Relaxed structures: P63/mmc Cr2AlC(0001) on P-6m2 InSe(0001)

9 cells of Cr2AlC(0001) on 4 of InSe(0001), with [1-210] along [11-20]; the film is strained by −5.0% and −5.0% in the plane and +2.4% along its normal. The learned potential PET-MAD placed the film on the substrate, for up to three pairs of terminations. DFT then relaxed up to 6 Å on each side of the interface, with the rest of the substrate held and the rest of the film rigid, and the same atoms of each slab alone.

The interface (18 Al, 18 C, 36 Cr, 32 In and 32 Se atoms), relaxed in r2SCAN+rVV10:
136
Lattice="8.0519 0 0 -4.026 6.9732 0 0 0 57.6" pbc="T T F"
Se 0.005 0.007 6.886
Se 4.031 0.007 6.886
Se -2.008 3.493 6.886
Se 2.018 3.493 6.886
In 0.005 2.331 8.158
In 4.031 2.331 8.158
In -2.008 5.817 8.158
In 2.018 5.817 8.158
In 0 2.324 10.947
In 4.026 2.324 10.947
In -2.013 5.811 10.947
In 2.013 5.811 10.947
Se 0 0 12.215
Se 4.026 0 12.215
Se -2.013 3.487 12.215
Se 2.013 3.487 12.215
Se 2.013 1.162 15.337
Se 6.039 1.162 15.337
Se 0 4.649 15.337
Se 4.026 4.649 15.337
In 0 0 16.605
In 4.026 0 16.605
In -2.013 3.487 16.605
In 2.013 3.487 16.605
In 0 0 19.392
In 4.026 0 19.392
In -2.013 3.487 19.392
In 2.013 3.487 19.392
Se 2.013 1.162 20.66
Se 6.039 1.162 20.66
Se 0 4.649 20.66
Se 4.026 4.649 20.66
Se 0 0 23.782
Se 4.026 0 23.782
Se -2.013 3.487 23.782
Se 2.013 3.487 23.782
In 0 2.324 25.05
In 4.026 2.324 25.05
In -2.013 5.811 25.05
In 2.013 5.811 25.05
In 0 2.324 27.838
In 4.026 2.324 27.838
In -2.013 5.811 27.838
In 2.013 5.811 27.838
Se 0 0 29.106
Se 4.026 0 29.106
Se -2.013 3.487 29.106
Se 2.013 3.487 29.106
Se 2.013 1.162 32.227
Se 6.039 1.162 32.227
Se 0 4.649 32.227
Se 4.026 4.649 32.227
In 0.003 0 33.572
In 4.027 0.003 33.586
In 2.017 3.488 33.57
In 6.034 3.492 33.581
In 2.046 1.161 35.735
In 6.149 1.167 35.777
In 0.071 4.588 35.776
In 4.084 4.635 36.062
Se 0.013 2.35 37.83
Se 4.062 1.996 37.884
Se -1.679 5.995 37.884
Se 1.741 6.001 37.867
Cr 2.71 0.799 39.7
Cr 5.39 0.802 39.69
Cr 0.021 5.449 39.693
Cr 0.023 0.847 39.8
Cr -1.289 3.108 39.791
Cr 1.324 3.103 39.798
Cr 4.049 3.128 39.896
Cr -2.664 5.449 39.897
Cr 2.704 5.452 39.889
C 1.358 1.581 40.901
C 4.046 1.564 40.914
C 6.718 1.584 40.891
C 0.008 3.908 40.891
C 2.675 3.892 40.938
C -1.31 6.233 40.915
C 1.335 6.242 40.904
C 4.04 6.256 40.939
C 5.408 3.891 40.954
Cr 4.038 0.033 42.03
Cr 1.357 0.04 42.063
Cr 6.705 0.044 42.056
Cr 5.383 2.345 42.079
Cr -0.002 2.365 42.066
Cr 2.692 2.352 42.062
Cr -1.317 4.685 42.08
Cr 1.336 4.691 42.056
Cr 4.036 4.683 42.07
Al 0.012 0.808 44.17
Al 2.698 0.807 44.175
Al 5.38 0.805 44.178
Al -1.328 3.131 44.179
Al 1.354 3.133 44.17
Al 4.038 3.13 44.175
Al -2.669 5.458 44.175
Al 0.015 5.458 44.177
Al 2.694 5.458 44.172
Cr 1.352 0.034 46.283
Cr 4.036 0.034 46.283
Cr 6.72 0.034 46.283
Cr 0.01 2.359 46.283
Cr 2.694 2.359 46.283
Cr 5.378 2.359 46.283
Cr -1.332 4.683 46.283
Cr 1.352 4.683 46.283
Cr 4.036 4.683 46.283
C 1.352 1.583 47.412
C 4.036 1.583 47.412
C 6.72 1.583 47.412
C 0.01 3.908 47.412
C 2.694 3.908 47.412
C 5.378 3.908 47.412
C -1.332 6.232 47.412
C 1.352 6.232 47.412
C 4.036 6.232 47.412
Cr 0.011 0.809 48.535
Cr 2.695 0.809 48.535
Cr 5.379 0.809 48.535
Cr -1.331 3.133 48.535
Cr 1.353 3.133 48.535
Cr 4.037 3.133 48.535
Cr -2.673 5.458 48.535
Cr 0.011 5.458 48.535
Cr 2.695 5.458 48.535
Al 1.351 0.029 50.698
Al 4.035 0.029 50.698
Al 6.718 0.029 50.698
Al 0.009 2.353 50.698
Al 2.693 2.353 50.698
Al 5.377 2.353 50.698
Al -1.333 4.678 50.698
Al 1.351 4.678 50.698
Al 4.035 4.678 50.698

The strained slab of P63/mmc Cr2AlC(0001) alone (18 Al, 18 C and 36 Cr atoms), relaxed in r2SCAN+rVV10:
72
Lattice="8.0519 0 0 -4.026 6.9732 0 0 0 24" pbc="T T F"
Cr 0.03 0.805 6.568
Cr 2.714 0.805 6.567
Cr 5.398 0.805 6.568
Cr -1.312 3.129 6.568
Cr 1.371 3.129 6.567
Cr 4.055 3.129 6.568
Cr -2.654 5.454 6.568
Cr 0.03 5.454 6.568
Cr 2.713 5.454 6.567
C 1.362 1.585 7.652
C 4.045 1.585 7.652
C 6.729 1.585 7.652
C 0.019 3.91 7.652
C 2.704 3.91 7.652
C 5.388 3.91 7.652
C -1.322 6.234 7.652
C 1.361 6.234 7.652
C 4.045 6.234 7.652
Cr 1.356 0.038 8.81
Cr 4.04 0.039 8.81
Cr 6.724 0.038 8.81
Cr 0.014 2.363 8.81
Cr 2.698 2.363 8.81
Cr 5.382 2.363 8.81
Cr -1.328 4.687 8.81
Cr 1.356 4.687 8.809
Cr 4.04 4.687 8.809
Al 0.023 0.806 10.918
Al 2.707 0.806 10.918
Al 5.391 0.806 10.918
Al -1.319 3.131 10.918
Al 1.365 3.131 10.918
Al 4.049 3.131 10.918
Al -2.661 5.455 10.918
Al 0.023 5.455 10.918
Al 2.707 5.455 10.918
Cr 1.362 0.031 13.023
Cr 4.046 0.031 13.023
Cr 6.73 0.031 13.023
Cr 0.02 2.356 13.023
Cr 2.704 2.356 13.023
Cr 5.388 2.356 13.023
Cr -1.322 4.68 13.023
Cr 1.362 4.68 13.023
Cr 4.046 4.68 13.023
C 1.361 1.581 14.153
C 4.045 1.581 14.153
C 6.729 1.581 14.153
C 0.02 3.905 14.153
C 2.704 3.905 14.153
C 5.388 3.905 14.153
C -1.323 6.229 14.153
C 1.362 6.229 14.153
C 4.046 6.229 14.153
Cr 0.021 0.806 15.275
Cr 2.705 0.806 15.275
Cr 5.389 0.806 15.275
Cr -1.321 3.13 15.275
Cr 1.363 3.13 15.275
Cr 4.047 3.13 15.275
Cr -2.663 5.455 15.275
Cr 0.021 5.455 15.275
Cr 2.705 5.455 15.275
Al 1.36 0.026 17.439
Al 4.044 0.026 17.439
Al 6.728 0.026 17.439
Al 0.018 2.35 17.439
Al 2.702 2.35 17.439
Al 5.386 2.35 17.439
Al -1.324 4.675 17.439
Al 1.36 4.675 17.439
Al 4.044 4.675 17.439

The interface (18 Al, 18 C, 36 Cr, 32 In and 32 Se atoms), relaxed in r2SCAN+rVV10:
136
Lattice="8.0519 0 0 -4.026 6.9732 0 0 0 60.48" pbc="T T F"
Se 0.005 0.007 7.843
Se 4.031 0.007 7.843
Se -2.008 3.493 7.843
Se 2.018 3.493 7.843
In 0.005 2.331 9.115
In 4.031 2.331 9.115
In -2.008 5.817 9.115
In 2.018 5.817 9.115
In 0 2.324 11.904
In 4.026 2.324 11.904
In -2.013 5.811 11.904
In 2.013 5.811 11.904
Se 0 0 13.172
Se 4.026 0 13.172
Se -2.013 3.487 13.172
Se 2.013 3.487 13.172
Se 2.013 1.162 16.294
Se 6.039 1.162 16.294
Se 0 4.649 16.294
Se 4.026 4.649 16.294
In 0 0 17.562
In 4.026 0 17.562
In -2.013 3.487 17.562
In 2.013 3.487 17.562
In 0 0 20.349
In 4.026 0 20.349
In -2.013 3.487 20.349
In 2.013 3.487 20.349
Se 2.013 1.162 21.617
Se 6.039 1.162 21.617
Se 0 4.649 21.617
Se 4.026 4.649 21.617
Se 0 0 24.739
Se 4.026 0 24.739
Se -2.013 3.487 24.739
Se 2.013 3.487 24.739
In 0 2.324 26.007
In 4.026 2.324 26.007
In -2.013 5.811 26.007
In 2.013 5.811 26.007
In 0 2.324 28.795
In 4.026 2.324 28.795
In -2.013 5.811 28.795
In 2.013 5.811 28.795
Se 0 0 30.062
Se 4.026 0 30.062
Se -2.013 3.487 30.062
Se 2.013 3.487 30.062
Se 2.013 1.162 33.184
Se 6.039 1.162 33.184
Se 0 4.649 33.184
Se 4.026 4.649 33.184
In 4.025 0.001 34.43
In 8.051 0.001 34.439
In 2.012 3.487 34.438
In 6.037 3.487 34.439
In 4.024 0.006 37.197
In 8.049 0.002 37.218
In 2.011 3.491 37.215
In 6.035 3.491 37.217
Se 2.018 1.164 38.483
Se 6.03 1.164 38.486
Se -0.001 4.662 38.483
Se 4.023 4.651 38.495
Al -0.002 2.297 41.804
Al 2.692 2.311 41.828
Al 5.355 2.311 41.83
Al -1.361 4.62 41.833
Al 1.355 4.619 41.826
Al 4.022 4.621 41.816
Al -2.693 6.931 41.828
Al 2.688 6.933 41.824
Al -0.001 6.945 41.87
Cr 1.336 1.525 43.942
Cr 6.702 1.524 43.941
Cr -0.005 3.852 43.944
Cr 4.02 1.524 43.968
Cr 2.679 3.851 43.957
Cr 5.36 3.85 43.956
Cr -1.347 6.174 43.967
Cr 1.336 6.174 43.967
Cr 4.019 6.172 43.955
C 0.002 0.747 45.086
C 2.683 0.748 45.097
C 5.371 0.747 45.095
C -1.34 3.07 45.085
C 1.343 3.07 45.087
C 4.027 3.072 45.099
C -2.684 5.395 45.098
C 0.001 5.393 45.096
C 2.687 5.394 45.099
Cr 0.009 2.291 46.221
Cr 2.691 2.291 46.231
Cr 5.38 2.291 46.227
Cr -1.331 4.613 46.227
Cr 1.352 4.613 46.229
Cr 4.036 4.615 46.234
Cr -2.676 6.942 46.23
Cr 0.011 6.939 46.23
Cr 2.696 6.941 46.228
Al 1.347 1.518 48.334
Al 4.031 1.518 48.334
Al 6.715 1.518 48.334
Al 0.005 3.842 48.334
Al 2.689 3.842 48.334
Al 5.373 3.842 48.334
Al -1.337 6.167 48.334
Al 1.347 6.167 48.334
Al 4.031 6.167 48.334
Cr 0.007 2.297 50.439
Cr 2.691 2.297 50.439
Cr 5.375 2.297 50.439
Cr -1.335 4.621 50.439
Cr 1.349 4.621 50.439
Cr 4.033 4.621 50.439
Cr -2.677 6.946 50.439
Cr 0.007 6.946 50.439
Cr 2.691 6.946 50.439
C 0.006 0.747 51.588
C 2.69 0.747 51.588
C 5.373 0.747 51.588
C -1.336 3.072 51.588
C 1.348 3.072 51.588
C 4.032 3.072 51.588
C -2.678 5.396 51.588
C 0.006 5.396 51.588
C 2.69 5.396 51.588
Cr 1.347 1.522 52.694
Cr 4.031 1.522 52.694
Cr 6.715 1.522 52.694
Cr 0.005 3.847 52.694
Cr 2.689 3.847 52.694
Cr 5.373 3.847 52.694
Cr -1.337 6.171 52.694
Cr 1.347 6.171 52.694
Cr 4.031 6.171 52.694

The strained slab of P63/mmc Cr2AlC(0001) alone (18 Al, 18 C and 36 Cr atoms), relaxed in r2SCAN+rVV10:
72
Lattice="8.0519 0 0 -4.026 6.9732 0 0 0 24" pbc="T T F"
Al -0.005 2.297 6.578
Al 2.679 2.297 6.577
Al 5.363 2.297 6.577
Al -1.347 4.621 6.577
Al 1.337 4.621 6.577
Al 4.021 4.621 6.578
Al -2.689 6.946 6.577
Al -0.005 6.946 6.577
Al 2.679 6.946 6.577
Cr 1.327 1.528 8.7
Cr 4.011 1.528 8.7
Cr 6.695 1.528 8.7
Cr -0.015 3.853 8.7
Cr 2.669 3.853 8.7
Cr 5.353 3.853 8.7
Cr -1.357 6.177 8.7
Cr 1.327 6.177 8.7
Cr 4.011 6.177 8.7
C -0.007 0.749 9.839
C 2.677 0.749 9.839
C 5.361 0.749 9.839
C -1.349 3.073 9.839
C 1.335 3.073 9.839
C 4.019 3.073 9.839
C -2.691 5.397 9.839
C -0.007 5.397 9.839
C 2.677 5.397 9.839
Cr 0.004 2.292 10.973
Cr 2.688 2.292 10.973
Cr 5.372 2.292 10.973
Cr -1.338 4.617 10.973
Cr 1.346 4.617 10.973
Cr 4.03 4.617 10.973
Cr -2.68 6.941 10.973
Cr 0.004 6.941 10.973
Cr 2.688 6.941 10.973
Al 1.34 1.52 13.079
Al 4.024 1.52 13.079
Al 6.708 1.52 13.079
Al -0.002 3.844 13.079
Al 2.682 3.844 13.079
Al 5.366 3.844 13.079
Al -1.344 6.168 13.079
Al 1.34 6.168 13.079
Al 4.024 6.168 13.079
Cr 0 2.299 15.184
Cr 2.684 2.299 15.184
Cr 5.368 2.299 15.184
Cr -1.342 4.623 15.184
Cr 1.342 4.623 15.184
Cr 4.026 4.623 15.184
Cr -2.684 6.948 15.184
Cr 0 6.948 15.184
Cr 2.684 6.948 15.184
C -0.001 0.749 16.334
C 2.683 0.749 16.334
C 5.367 0.749 16.334
C -1.343 3.073 16.334
C 1.341 3.073 16.334
C 4.024 3.073 16.334
C -2.685 5.398 16.334
C -0.001 5.398 16.334
C 2.683 5.398 16.334
Cr 1.34 1.524 17.44
Cr 4.024 1.524 17.44
Cr 6.708 1.524 17.44
Cr -0.002 3.849 17.44
Cr 2.682 3.849 17.44
Cr 5.366 3.849 17.44
Cr -1.344 6.173 17.44
Cr 1.34 6.173 17.44
Cr 4.024 6.173 17.44
